Relaxed structures: Ta3S2

In Ta3S2, one Ta atom in 15 (10-fold site) was replaced by Hf or W. All runs used one cell of 25 atoms, in which the atoms and the lattice relaxed.

Ta3S2 (I4/mmm), relaxed in vdW-DF3-opt1 (Quantum ESPRESSO):
{"group": "I4/mmm", "cell": {"a": 3.31, "c": 15.333}, "sites": [["S", "4e", 0, 0, 0.1726], ["Ta", "2a", 0, 0, 0], ["Ta", "4e", 0, 0, 0.3941]]}

Ta3S2 (I4/mmm), relaxed in r2SCAN+rVV10 (our DFT code):
{"group": "I4/mmm", "cell": {"a": 3.31, "c": 15.741}, "sites": [["S", "4e", 0, 0, 0.1686], ["Ta", "2a", 0, 0, 0], ["Ta", "4e", 0, 0, 0.3971]]}

Ta3S2 (I4/mmm), relaxed in HSE06+D3(BJ) (our DFT code):
{"group": "I4/mmm", "cell": {"a": 3.27, "c": 14.349}, "sites": [["S", "4e", 0, 0, 0.185], ["Ta", "2a", 0, 0, 0], ["Ta", "4e", 0, 0, 0.3815]]}

Hf substituting for Ta (10-fold site) in Ta3S2 (I4/mmm), 1 in 15, relaxed in r2SCAN+D3(BJ) (our DFT code):
{"group": "I4/m", "cell": {"a": 7.413, "c": 14.921}, "sites": [["Hf", "2a", 0, 0, 0], ["S", "4e", 0, 0, 0.1771], ["S", "16i", 0.0995, 0.7004, 0.322], ["Ta", "4e", 0, 0, 0.3876], ["Ta", "8h", 0.1002, 0.6995, 0.5], ["Ta", "16i", 0.101, 0.6971, 0.1144]]}

Hf substituting for Ta (10-fold site) in Ta3S2 (I4/mmm), 1 in 15, relaxed in rVV10 (our DFT code):
{"group": "I4/m", "cell": {"a": 7.496, "c": 16.156}, "sites": [["Hf", "2a", 0, 0, 0], ["S", "4e", 0, 0, 0.1685], ["S", "16i", 0.0997, 0.7004, 0.3315], ["Ta", "4e", 0, 0, 0.3991], ["Ta", "8h", 0.1004, 0.6999, 0.5], ["Ta", "16i", 0.1003, 0.6967, 0.1029]]}

Hf substituting for Ta (10-fold site) in Ta3S2 (I4/mmm), 1 in 15, relaxed in vdW-DF3-opt1 (Quantum ESPRESSO):
{"group": "I4/m", "cell": {"a": 7.422, "c": 14.759}, "sites": [["Hf", "2a", 0, 0, 0], ["S", "4e", 0, 0, 0.1795], ["S", "16i", 0.0996, 0.7005, 0.3194], ["Ta", "4e", 0, 0, 0.3865], ["Ta", "8h", 0.1004, 0.6996, 0.5], ["Ta", "16i", 0.101, 0.6971, 0.1154]]}

Hf substituting for Ta (10-fold site) in Ta3S2 (I4/mmm), 1 in 15, relaxed in r2SCAN+rVV10 (our DFT code):
{"group": "I4/m", "cell": {"a": 7.404, "c": 15.665}, "sites": [["Hf", "2a", 0, 0, 0], ["S", "4e", 0, 0, 0.1702], ["S", "16i", 0.0995, 0.7004, 0.3295], ["Ta", "4e", 0, 0, 0.3959], ["Ta", "8h", 0.1001, 0.6998, 0.5], ["Ta", "16i", 0.1004, 0.6968, 0.1061]]}

Hf substituting for Ta (10-fold site) in Ta3S2 (I4/mmm), 1 in 15, relaxed in HSE06+D3(BJ) (our DFT code):
{"group": "I4/m", "cell": {"a": 7.331, "c": 14.354}, "sites": [["Hf", "2a", 0, 0, 0], ["S", "4e", 0, 0, 0.1841], ["S", "16i", 0.1, 0.7002, 0.3144], ["Ta", "4e", 0, 0, 0.3806], ["Ta", "8h", 0.1001, 0.6999, 0.5], ["Ta", "16i", 0.1011, 0.6969, 0.1204]]}

W substituting for Ta (10-fold site) in Ta3S2 (I4/mmm), 1 in 15, relaxed in r2SCAN+D3(BJ) (our DFT code):
{"group": "I4/m", "cell": {"a": 7.386, "c": 15.584}, "sites": [["S", "4e", 0, 0, 0.1675], ["S", "16i", 0.1001, 0.6999, 0.3307], ["Ta", "4e", 0, 0, 0.396], ["Ta", "8h", 0.101, 0.7002, 0.5], ["Ta", "16i", 0.1002, 0.7001, 0.1024], ["W", "2a", 0, 0, 0]]}

W substituting for Ta (10-fold site) in Ta3S2 (I4/mmm), 1 in 15, relaxed in rVV10 (our DFT code):
{"group": "I4/m", "cell": {"a": 7.49, "c": 16.126}, "sites": [["S", "4e", 0, 0, 0.1651], ["S", "16i", 0.1002, 0.6998, 0.3328], ["Ta", "4e", 0, 0, 0.399], ["Ta", "8h", 0.1009, 0.7002, 0.5], ["Ta", "16i", 0.1004, 0.7, 0.0992], ["W", "2a", 0, 0, 0]]}

W substituting for Ta (10-fold site) in Ta3S2 (I4/mmm), 1 in 15, relaxed in vdW-DF3-opt1 (Quantum ESPRESSO):
{"group": "I4/m", "cell": {"a": 7.394, "c": 15.443}, "sites": [["S", "4e", 0, 0, 0.1691], ["S", "16i", 0.1001, 0.6999, 0.3289], ["Ta", "4e", 0, 0, 0.3954], ["Ta", "8h", 0.1009, 0.7001, 0.5], ["Ta", "16i", 0.1002, 0.6999, 0.103], ["W", "2a", 0, 0, 0]]}

W substituting for Ta (10-fold site) in Ta3S2 (I4/mmm), 1 in 15, relaxed in r2SCAN+rVV10 (our DFT code):
{"group": "I4/m", "cell": {"a": 7.395, "c": 15.79}, "sites": [["S", "4e", 0, 0, 0.1656], ["S", "16i", 0.1002, 0.6999, 0.3324], ["Ta", "4e", 0, 0, 0.3978], ["Ta", "8h", 0.1011, 0.7001, 0.5], ["Ta", "16i", 0.1003, 0.6999, 0.1006], ["W", "2a", 0, 0, 0]]}

W substituting for Ta (10-fold site) in Ta3S2 (I4/mmm), 1 in 15, relaxed in HSE06+D3(BJ) (our DFT code):
{"group": "I4/m", "cell": {"a": 7.293, "c": 14.341}, "sites": [["S", "4e", 0, 0, 0.1874], ["S", "16i", 0.0996, 0.6996, 0.3155], ["Ta", "4e", 0, 0, 0.3812], ["Ta", "8h", 0.1004, 0.7001, 0.5], ["Ta", "16i", 0.0994, 0.7026, 0.1171], ["W", "2a", 0, 0, 0]]}
